Relaxed surfaces of GeO2 (P3221)

Miller indices refer to the conventional cell with roughly a = 5.0 Å, c = 5.6 Å. A slab's termination, or an adsorbate's site, needn't be the most stable one. Unless it was free, the lattice is the bulk crystal's, which may come from another functional.

A (0001) slab (12 Ge and 24 O atoms), relaxed in r2SCAN with the first 12 atoms held:
36
Lattice="4.9884 0 0 -2.4942 4.32 0 0 0 35.7284" pbc="T T F"
O 0.75 3.918 14.517
Ge 1.369 2.371 15.027
O 3.018 2.609 15.537
O 0.524 1.712 16.408
Ge -1.125 1.949 16.918
O 3.244 0.402 17.428
O -1.274 3.01 18.3
Ge 2.25 0 18.81
O 1.22 1.31 19.32
O 0.75 3.918 20.192
Ge 1.369 2.371 20.702
O 3.018 2.609 21.212
O -0.844 2.884 7.803
O 1.652 1.598 7.907
O 4.248 0.108 7.987
Ge 0.038 1.567 8.519
Ge 2.547 2.974 8.473
O 2.6 2.965 10.223
O 0.083 1.682 10.276
Ge 3.643 2.004 11.235
O 3.024 0.435 11.685
O -1.201 2.873 12.736
Ge -0.282 4.292 13.156
O 1.187 1.286 13.665
O 0.52 1.671 22.064
Ge 3.858 1.902 22.572
O 3.089 0.396 22.992
O -1.135 2.836 24.044
Ge -0.086 4.157 24.493
O 1.415 0.913 25.452
O 1.267 3.734 25.506
Ge 1.338 0.816 27.209
Ge 1.302 3.693 27.255
O -2.031 3.732 27.741
O 0.558 2.229 27.821
O 2.92 0.711 27.925

A (10-10) slab (18 Ge and 36 O atoms), relaxed in r2SCAN with the first 20 atoms held:
54
Lattice="7.5557 0 0 0.969 7.4933 0 0 0 26.8601" pbc="T T F"
Ge 1.26 1.432 11.27
Ge 5.522 5.179 11.27
O 2.954 1.598 11.672
O 7.216 5.344 11.672
O 7.752 1.869 12.58
O 4.459 5.616 12.58
O 5.217 0.568 12.982
O 1.924 4.314 12.982
Ge 3.745 1.469 13.219
Ge 8.008 5.216 13.219
Ge 6.813 0.845 13.641
Ge 3.52 4.592 13.641
O 4.225 3.016 13.879
O 0.932 6.763 13.879
O 2.609 0.669 14.28
O 6.872 4.416 14.28
O 6.787 1.647 15.188
O 3.494 5.393 15.188
Ge 7.169 3.306 15.59
Ge 3.875 7.052 15.59
O 2.154 2.506 7.26
O 4.565 0.229 7.503
Ge 3.076 1.071 7.813
O 2.8 7.38 7.999
O 6.015 3.593 8.127
O 7.826 6.247 8.544
Ge 2.15 3.259 8.893
Ge 6.408 7.162 8.968
O 3.594 2.161 9.218
O 2.572 4.886 9.226
Ge 1.875 6.501 9.175
Ge 5.474 2.718 9.409
O 6.009 1.077 9.832
O 5.241 6.285 9.935
O 0.95 2.596 9.977
O 1.98 7.256 10.748
O 5.179 3.501 10.969
O 1.321 3.432 15.889
O 5.563 7.085 16.114
O 1.791 0.015 16.883
O 6.108 3.726 16.925
O 3.618 2.296 17.03
Ge 2.059 3.038 17.449
O 2.851 4.83 17.644
O 7.838 6.195 17.635
Ge 6.325 7.092 17.686
Ge 5.088 2.682 17.892
Ge 1.949 6.404 17.968
O 5.813 1.158 18.317
O 1.116 2.609 18.726
O 5.335 6.287 18.863
Ge 4.001 5.205 19.048
O 4.645 3.621 19.357
O 2.696 6.304 19.601

A (22-41) slab (27 Ge and 54 O atoms), relaxed in r2SCAN with the first 36 atoms held:
81
Lattice="8.6401 0 0 4.32 11.6208 0 0 0 26.6717" pbc="T T F"
Ge 8.64 2.142 11.148
Ge 6.269 6.026 11.099
O 3.918 9.356 11.197
O 6.929 10.4 11.196
O 7.33 7.407 11.25
O 10.352 11.252 11.383
O 9.95 8.404 11.469
O 0.402 0.579 11.822
Ge 11.011 9.721 11.911
Ge 6.269 11.569 12.317
O 8.238 3.278 12.415
O 2.609 4.322 12.414
Ge 8.64 7.684 12.366
O 3.01 1.329 12.468
O 6.032 5.174 12.601
O 5.63 2.325 12.687
O 9.042 6.122 13.04
Ge 6.691 3.643 13.129
Ge 10.589 5.49 13.535
Ge 4.32 1.606 13.584
O 8.238 8.82 13.633
O 11.249 9.865 13.632
O 3.01 6.872 13.686
O 6.032 10.716 13.819
O 5.63 7.868 13.905
O 4.722 0.043 14.258
Ge 6.691 9.186 14.347
O 6.929 3.787 14.85
Ge 4.32 7.149 14.802
Ge 10.589 11.033 14.753
O 7.33 0.794 14.905
O 3.918 2.742 14.851
O 10.352 4.638 15.037
O 1.31 1.79 15.123
O 4.722 5.586 15.476
Ge 2.371 3.108 15.565
O 0.639 0.841 6.434
Ge 1.152 1.742 7.699
O 2.81 2.5 7.689
O 5.69 3.12 8.031
O 8.684 3.219 8.078
O 8.743 7.498 8.317
Ge 4.125 2.804 8.743
Ge 7.18 3.4 8.94
O 2.982 7.997 8.873
O 5.649 9.1 8.996
O 8.323 10.493 9.041
Ge 10.114 7.132 9.103
O 1.521 0.485 9.153
Ge 6.519 10.554 9.409
O 3.808 4.16 9.813
O 6.978 4.871 9.941
Ge 4.378 8.281 9.881
O 4.472 1.54 9.985
O 7.287 2.014 10.077
Ge 9.11 11.526 10.179
O 10.225 5.85 10.29
O 1.399 2.879 10.397
O 4.777 6.73 10.561
Ge 2.321 4.32 10.69
Ge 8.673 0.973 16.035
Ge 6.333 5.064 15.959
O 3.764 8.226 16.031
O 7.257 9.461 15.991
O 10.358 10.211 16.242
O 7.16 6.624 16.256
O 5.291 1.466 16.554
O 5.029 11.061 16.69
O 9.564 7.798 17.134
Ge 7.876 7.994 17.085
Ge 11.123 8.873 17.154
O 2.741 2.829 17.28
O 8.032 1.862 17.427
Ge 6.476 10.421 17.416
O 6.383 4.175 17.451
Ge 6.373 2.418 17.6
Ge 3.949 1.604 17.725
O 3.156 0.07 18.046
O 6.892 8.919 18.292
O 11.763 9.195 18.634
O 5.16 2.162 18.925

A (03-32) slab (24 Ge and 48 O atoms), relaxed in r2SCAN with the first 33 atoms held:
72
Lattice="4.9884 0 0 0 19.0919 0 0 0 25.8385" pbc="T T F"
O 0.75 19.087 10.65
O 1.22 5.459 10.802
Ge 4.744 17.673 10.917
O 1.22 10.795 11.031
O 0.75 16.259 11.184
Ge 3.863 3.028 11.319
O 3.018 1.498 11.356
Ge 1.369 1.15 11.799
O 0.524 2.681 11.762
O 3.244 7.011 11.934
O 3.714 12.475 12.086
Ge 2.25 5.597 12.201
O 3.714 17.811 12.316
O 3.244 4.183 12.468
O 0.524 8.513 12.64
Ge 1.369 10.044 12.604
O 3.018 9.696 13.046
Ge 3.863 8.166 13.083
O 0.75 14.027 13.218
O 1.22 0.398 13.371
Ge 4.744 12.613 13.485
O 1.22 5.735 13.6
O 0.75 11.199 13.752
O 3.018 15.529 13.924
Ge 3.863 17.06 13.888
O 0.524 16.712 14.33
Ge 1.369 15.181 14.367
O 3.244 1.95 14.502
O 3.714 7.414 14.655
Ge 2.25 0.536 14.769
O 3.714 12.75 14.884
O 3.244 18.214 15.036
Ge 1.369 4.983 15.172
O 3.403 3.386 6.839
Ge 4.195 3.997 8.11
O 0.602 5.053 8.074
O 2.603 9.474 8.374
O 2.82 6.638 8.857
O 0.291 7.743 9.053
Ge 1.153 6.219 9.232
Ge 3.591 8.177 9.172
O 3.29 11.984 9.393
O 3.82 17.261 9.546
O 3.733 3.846 9.784
Ge 2.556 10.469 9.869
O 0.58 13.597 9.98
Ge 1.451 15.099 10.205
O 3.099 14.694 10.418
Ge 3.936 13.16 10.49
O 3.593 9.228 10.614
O 1.112 9.019 15.102
O 0.468 3.496 15.217
O 0.857 0.594 15.796
Ge 3.915 2.946 15.789
Ge 0.076 7.739 15.81
O 2.916 4.419 15.867
O 1.226 14.488 15.983
O 0.784 6.215 16.265
Ge 1.034 10.076 16.542
Ge 3.607 12.101 16.513
O 3.296 16.315 16.581
O 2.691 10.62 16.746
O 0.246 11.594 16.882
Ge 2.399 14.935 17.228
O 4.163 1.917 17.265
O 0.063 8.745 17.305
Ge 0.195 0.413 17.381
O 3.192 13.417 17.607
Ge 2.706 17.488 17.85
O 1.723 18.933 18.126
O 4.24 18.269 18.177
O 1.931 16.014 18.597

A (11-22) slab (18 Ge and 36 O atoms), relaxed in r2SCAN with the first 22 atoms held:
54
Lattice="7.5557 0 0 0 8.6401 0 0 0 26.5395" pbc="T T F"
O 0.772 3.01 11.37
O 1.738 0.402 11.592
O 5.571 3.918 11.641
Ge 4.779 2.371 11.77
Ge 7.265 4.32 11.807
O 2.653 6.032 12.096
Ge 1.712 1.949 12.394
O 5.915 1.31 12.57
O 3.307 2.609 12.672
O 6.682 7.33 13.243
O 0.091 4.722 13.466
O 3.924 8.238 13.515
Ge 3.133 6.691 13.643
Ge 5.618 0 13.68
O 1.006 1.712 13.97
Ge 0.065 6.269 14.267
O 4.269 5.63 14.443
O 1.661 6.929 14.545
O 5.035 3.01 15.117
O 6 0.402 15.339
O 2.278 3.918 15.388
Ge 1.486 2.371 15.516
O 4.348 2.311 7.9
O 1.835 3.559 8.114
O 5.455 8.075 8.541
Ge 3.595 3.724 8.672
O 4.311 5.312 8.687
O 6.783 2.262 8.832
O 1.8 0.876 8.904
Ge 5.326 1.155 8.864
Ge 0.923 2.347 8.904
O 2.321 6.849 9.552
Ge 6.191 6.903 9.929
Ge 1.489 8.23 10.106
O 7.314 8.187 10.216
O 4.459 1.408 10.358
O 3.161 3.959 10.396
O 7.305 5.515 10.445
Ge 3.431 5.773 10.471
O 4.837 6.745 10.969
Ge 3.954 4.346 15.564
O 6.821 6.456 15.824
Ge 5.979 1.996 16.241
O 3.636 7.513 16.192
O 7.537 2.771 16.293
O 2.621 1.41 16.468
Ge 6.556 7.942 16.898
Ge 2.359 8.402 17.071
O 0.641 8.457 17.141
O 4.123 4.866 17.245
O 5.779 0.948 17.615
Ge 4.133 6.58 17.647
O 5.744 6.993 18.148
O 2.865 7.471 18.541

A (11-22) slab (27 Ge and 54 O atoms), relaxed in r2SCAN with the first 22 atoms held:
81
Lattice="7.5557 0 0 0 8.6401 0 0 0 32.1596" pbc="T T F"
O 1.006 1.712 13.97
Ge 0.065 6.269 14.267
O 4.269 5.63 14.443
O 1.661 6.929 14.545
O 5.035 3.01 15.117
O 6 0.402 15.339
O 2.278 3.918 15.388
Ge 1.486 2.371 15.516
Ge 3.972 4.32 15.554
O 6.915 6.032 15.843
Ge 5.974 1.949 16.141
O 2.622 1.31 16.317
O 0.014 2.609 16.418
O 3.388 7.33 16.99
O 4.353 4.722 17.212
O 0.631 8.238 17.261
Ge 2.325 0 17.427
Ge 7.395 6.691 17.39
O 5.269 1.712 17.716
Ge 4.328 6.269 18.014
O 0.975 5.63 18.19
O 5.923 6.929 18.292
O 4.203 2.292 8.024
O 1.663 3.572 8.278
Ge 3.41 3.717 8.718
O 4.073 5.329 8.658
O 5.584 8.201 8.652
O 6.675 2.369 8.948
Ge 5.28 1.274 8.999
O 1.672 0.993 9.19
Ge 0.796 2.475 9.296
O 2.258 6.958 9.634
Ge 6.174 7.103 10.005
O 7.217 5.588 10.227
Ge 1.479 8.307 10.333
Ge 3.382 5.787 10.419
O 4.465 1.347 10.544
O 3.142 3.953 10.477
O 7.31 8.257 10.637
O 4.81 6.716 10.976
O 0.7 2.973 11.193
O 5.558 3.887 11.619
Ge 7.17 4.499 11.609
O 2.003 0.38 11.835
Ge 4.773 2.37 11.924
O 2.573 5.993 12.069
Ge 1.764 1.976 12.439
O 5.948 1.416 12.791
O 3.307 2.665 12.837
O 0.134 4.806 13.247
O 6.654 7.309 13.256
Ge 3.116 6.65 13.577
O 3.923 8.206 13.553
Ge 5.599 8.619 13.71
O 1.836 2.946 18.598
O 2.658 0.365 19.115
O 6.611 3.775 19.111
Ge 0.74 4.189 19.109
Ge 5.774 2.246 19.314
O 3.713 5.925 19.616
Ge 2.642 1.962 19.822
O 6.833 1.017 19.993
O 4.259 2.538 20.147
O 1.364 4.662 20.692
O 7.456 7.12 21.066
O 4.795 8.146 21.055
Ge 4.063 6.584 21.199
O 1.728 2.07 21.303
Ge 6.47 8.544 21.293
O 6.23 3.02 21.823
Ge 1.058 6.057 21.777
O 2.552 6.912 22.003
O 5.154 5.608 22.184
Ge 1.652 3.392 22.523
Ge 4.994 3.952 22.733
O 3.297 3.749 22.884
O 6.6 0.455 22.956
O 0.782 4.915 23.065
Ge 6.773 2.158 23.326
O 0.876 2.394 23.763
O 5.609 3.152 24.23

A (03-31) slab (24 Ge and 48 O atoms), relaxed in r2SCAN with the first 34 atoms held:
72
Lattice="4.9884 0 0 -2.4942 17.5645 0 0 0 24.3255" pbc="T T F"
O 0.75 1.458 10.019
Ge -1.125 12.647 10.041
Ge -0.244 2.896 10.069
O 0.75 4.334 10.119
O 3.714 8.224 10.068
Ge 1.369 10.71 10.097
O 1.22 15.132 10.07
O 0.524 12.211 10.397
O 3.018 5.645 11.137
Ge 3.863 7.146 11.437
O -1.744 13.522 11.415
O 3.714 2.724 11.464
Ge 1.369 5.209 11.493
O 1.22 9.632 11.466
Ge 2.25 14.96 11.465
O -1.744 16.398 11.515
O 0.524 6.71 11.792
O 3.018 0.144 12.533
Ge 3.863 1.646 12.833
O 3.244 8.021 12.811
O 1.22 4.131 12.862
Ge 2.25 9.459 12.861
O 3.244 10.897 12.91
O 1.22 14.788 12.86
Ge -1.125 17.273 12.888
O 0.524 1.21 13.188
O 0.524 12.208 13.929
O 3.244 2.521 14.207
Ge 1.369 13.71 14.229
Ge 2.25 3.959 14.256
O 3.244 5.397 14.306
O 1.22 9.287 14.256
Ge -1.125 11.772 14.284
O -1.274 16.195 14.257
O 4.269 4.426 7.031
O 1.782 5.089 7.087
O -0.487 7.399 7.207
O 1.734 2.191 7.334
O 0.908 15.42 7.429
O 1.377 12.424 7.531
Ge 2.727 3.714 7.581
Ge 0.256 5.793 7.603
Ge 0.527 13.771 7.875
O -1.89 16.998 8.18
Ge 1.564 0.888 8.568
O -1.037 13.776 8.688
Ge -0.032 8.141 8.799
O 0.787 9.681 8.773
Ge 1.541 16.387 8.752
O 3.121 0.27 9.05
O 3.34 3.111 9.083
O 0.827 6.609 9.119
O 3.025 11.146 9.779
O 3.025 13.273 14.546
O 3.321 0.246 15.207
O 0.845 3.743 15.243
O 0.627 6.584 15.276
Ge -0.032 16.278 15.526
Ge 1.541 8.032 15.574
O -1.037 10.644 15.638
O 0.787 14.738 15.553
Ge 4.058 5.967 15.757
O 3.098 7.421 16.145
Ge 0.527 10.648 16.451
Ge 2.75 1.062 16.723
Ge 0.233 3.141 16.745
O 1.377 11.995 16.794
O 0.908 8.999 16.897
O 4.228 4.663 16.992
O -0.487 17.02 17.119
O 4.276 1.766 17.238
O 1.775 2.429 17.294

A (03-32) slab (24 Ge and 48 O atoms), relaxed in r2SCAN with the first 27 atoms held:
72
Lattice="4.9884 0 0 0 19.0919 0 0 0 24.7067" pbc="T T F"
O 3.018 0.726 10.63
Ge 3.863 18.287 10.667
O 0.75 5.056 10.802
O 1.22 10.52 10.955
Ge 4.744 3.642 11.069
O 1.22 15.856 11.184
O 0.75 2.228 11.336
O 3.018 6.558 11.509
Ge 3.863 8.089 11.472
O 0.524 7.741 11.914
Ge 1.369 6.211 11.951
O 3.244 12.071 12.086
O 3.714 17.535 12.239
Ge 2.25 10.658 12.353
O 3.714 3.78 12.468
O 3.244 9.244 12.62
O 0.524 13.574 12.793
Ge 1.369 15.104 12.756
Ge 3.863 13.226 13.235
O 3.018 14.757 13.198
O 0.75 19.087 13.371
O 1.22 5.459 13.523
Ge 4.744 17.673 13.637
O 1.22 10.795 13.752
O 0.75 16.259 13.904
Ge 3.863 3.028 14.04
O 3.018 1.498 14.077
Ge 1.622 2.128 6.864
O 3.194 3.021 7.002
O 0.273 7.491 7.224
O 0.429 4.639 7.802
O 2.89 5.754 7.791
Ge 1.224 6.194 8.038
Ge 3.724 4.238 8.109
O 0.778 10.089 8.255
O 2.651 14.584 8.533
O 1.238 1.775 8.579
Ge 0.232 8.498 8.717
O 2.883 11.765 9.088
O 0.339 12.83 9.161
Ge 3.648 13.306 9.337
Ge 1.222 11.333 9.392
O 1.283 7.263 9.462
O 3.209 17.126 9.538
O 3.609 3.605 9.737
O 3.865 8.735 9.817
Ge 2.572 15.584 10.036
Ge 1.373 1.086 10.16
O 0.515 18.649 10.206
O 3.651 14.355 10.77
O 3.635 7.008 13.957
Ge 1.417 1.077 14.579
O 0.476 2.566 14.619
Ge 2.569 5.759 14.677
O 3.409 17.663 14.756
O 3.807 12.559 14.871
O 3.231 4.216 15.146
Ge 3.599 8.06 15.396
Ge 1.177 10.062 15.35
O 1.095 14.214 15.371
O 0.278 8.573 15.587
O 2.823 9.593 15.679
Ge 0.094 12.903 16.039
O 1.36 0.072 16.094
O 2.608 6.757 16.177
O 0.76 11.346 16.466
Ge 3.215 17.353 16.455
Ge 0.715 15.352 16.717
O 2.57 18.996 16.915
O 4.812 16.848 16.965
O 2.297 16 17.07
O 4.82 13.961 17.469

A (12-31) slab (21 Ge and 42 O atoms), relaxed in r2SCAN with the first 27 atoms held:
63
Lattice="7.5557 0 0 0.6776 10.3149 0 0 0 25.9755" pbc="T T F"
O 7.504 7.361 10.747
O 0.994 2.353 10.765
O 6.475 4.346 10.799
Ge 1.42 8.28 10.91
O 0.941 9.961 10.958
Ge 0.613 4.028 11.095
O 5.172 1.085 11.18
O 4.969 8.375 11.657
Ge 0.969 0.977 11.834
O 2.564 0.449 12.317
O 4.288 5.755 12.334
O 2.212 7.749 12.368
Ge 4.036 1.367 12.479
O 3.556 3.048 12.528
O 0.91 4.487 12.749
Ge 3.906 7.43 12.664
O 7.585 1.462 13.227
Ge 4.262 4.379 13.403
O 4.828 0.836 13.937
O 5.858 3.851 13.886
O 7.581 9.158 13.903
Ge 7.329 4.769 14.048
O 6.85 6.45 14.097
Ge 6.522 0.517 14.233
O 4.203 7.89 14.318
O 3.323 4.865 14.796
Ge 7.555 7.782 14.972
O 3.9 8.838 7.35
O 3.006 5.911 7.708
O 0.543 0.668 7.838
O 2.267 3.11 7.754
Ge 1.932 1.428 8.179
Ge 3.611 7.526 8.312
Ge 2.614 4.559 8.674
O 5.765 2.063 8.815
O 5.06 6.828 9.227
O 3.197 0.956 9.302
O 6.244 9.388 9.267
Ge 4.891 0.613 9.468
O 2.519 7.849 9.682
Ge 5.421 3.41 9.828
O 3.903 4.11 9.834
O 1.368 4.945 9.847
Ge 5.928 7.92 10.235
O 2.546 2.245 15.21
O 0.642 4.297 15.528
O 1.602 7.318 15.472
O 2.77 9.909 15.509
Ge 3.091 8.174 15.622
Ge 3.254 0.818 15.816
O 6.801 1.162 15.792
Ge 2.314 3.905 15.819
O 5.475 5.341 16.121
O 6.628 7.974 16.463
O 4.387 0.552 17.015
Ge 5.428 6.843 17.079
O 3.908 7.735 17.072
O 3.106 4.032 17.37
Ge 6.088 1.187 17.453
Ge 4.882 4.367 17.514
O 5.744 2.92 17.769
O 5.246 5.808 18.539
O 6.885 0.314 18.58

A (11-21) slab (15 Ge and 30 O atoms), relaxed in r2SCAN with the first 18 atoms held:
45
Lattice="7.5557 0 0 2.6157 7.0885 0 0 0 26.6324" pbc="T T F"
Ge 6.135 6.651 11.117
Ge 0.452 0.315 11.163
O 9.488 6.122 11.517
Ge 2.229 4.444 11.878
O 3.923 4.33 12.298
O 0.932 1.139 12.629
O 6.186 2.715 12.708
O 6.11 6.344 12.832
O 8.721 3.992 13.183
Ge 7.782 2.533 13.401
Ge 4.715 3.286 13.446
O 3.578 2.004 13.8
Ge 3.875 0.326 14.162
O 5.569 0.212 14.581
O 5.194 4.11 14.912
O 2.893 5.686 14.992
O 7.756 2.226 15.116
O 5.428 6.962 15.466
O 1.669 0.261 7.265
O 6.031 4.937 7.643
Ge 4.541 5.851 7.844
O 8.447 3.568 8.287
O 3.248 4.893 8.522
O 3.857 2.112 8.764
Ge 2.569 3.339 8.951
Ge 7.018 4.342 8.975
Ge 5.296 1.868 9.93
O 6.964 1.149 9.961
O 5.847 3.515 9.996
O 7.194 5.739 10.062
O 4.536 6.784 10.398
O 1.997 3.27 10.622
O 4.373 1.117 11.201
Ge 4.478 5.548 15.667
Ge 9.007 6.325 15.79
O 7.952 4.965 16.142
Ge 8.225 3.264 16.458
O 2.398 2.928 16.65
O 7.01 0.084 17.149
Ge 3.991 3.194 17.152
O 4.859 1.787 17.335
O 4.423 4.868 17.315
O 7.389 2.796 17.87
Ge 6.429 1.338 18.311
O 6.133 0.996 19.874

A (01-12) slab (15 Ge and 30 O atoms), relaxed in r2SCAN:
45
Lattice="4.9884 0 0 0 10.3371 0 0 0 25.6772" pbc="T T F"
O 3.136 7.647 6.793
O 0.94 5.621 7.236
O 0.228 2.958 7.616
Ge 1.925 6.997 7.653
Ge 0.203 4.565 8.404
O 2.836 1.745 8.88
Ge 1.171 2.236 8.954
O 3.788 5.277 9.213
O 1.256 7.381 9.234
O 0.378 0.818 9.581
O 3.211 9.32 9.579
O 1.185 3.859 9.728
Ge 3.667 0.612 9.929
Ge 2.166 8.241 10.464
Ge 3.765 5.527 10.988
O 3.132 7.098 11.352
O 3.386 0.89 11.634
O 1.101 9.034 11.576
O 0.382 5.58 11.661
O 2.92 4.276 11.877
O 0.524 2.666 12.013
Ge 1.235 4.219 12.35
Ge 4.475 1.534 12.839
Ge 1.235 9.186 13.327
O 0.524 0.402 13.664
O 2.92 9.129 13.8
O 3.386 2.178 14.043
O 0.382 7.825 14.016
O 1.101 4.37 14.102
O 3.132 6.307 14.326
Ge 3.765 7.877 14.689
Ge 2.166 5.163 15.213
Ge 3.667 2.455 15.748
O 1.185 9.546 15.95
O 0.378 2.25 16.096
O 3.211 4.085 16.099
O 1.256 6.024 16.443
O 3.788 8.127 16.464
Ge 1.171 0.831 16.723
O 2.836 1.323 16.797
Ge 0.203 8.84 17.274
Ge 1.925 6.408 18.024
O 0.228 0.11 18.061
O 0.94 7.784 18.442
O 3.136 5.758 18.884
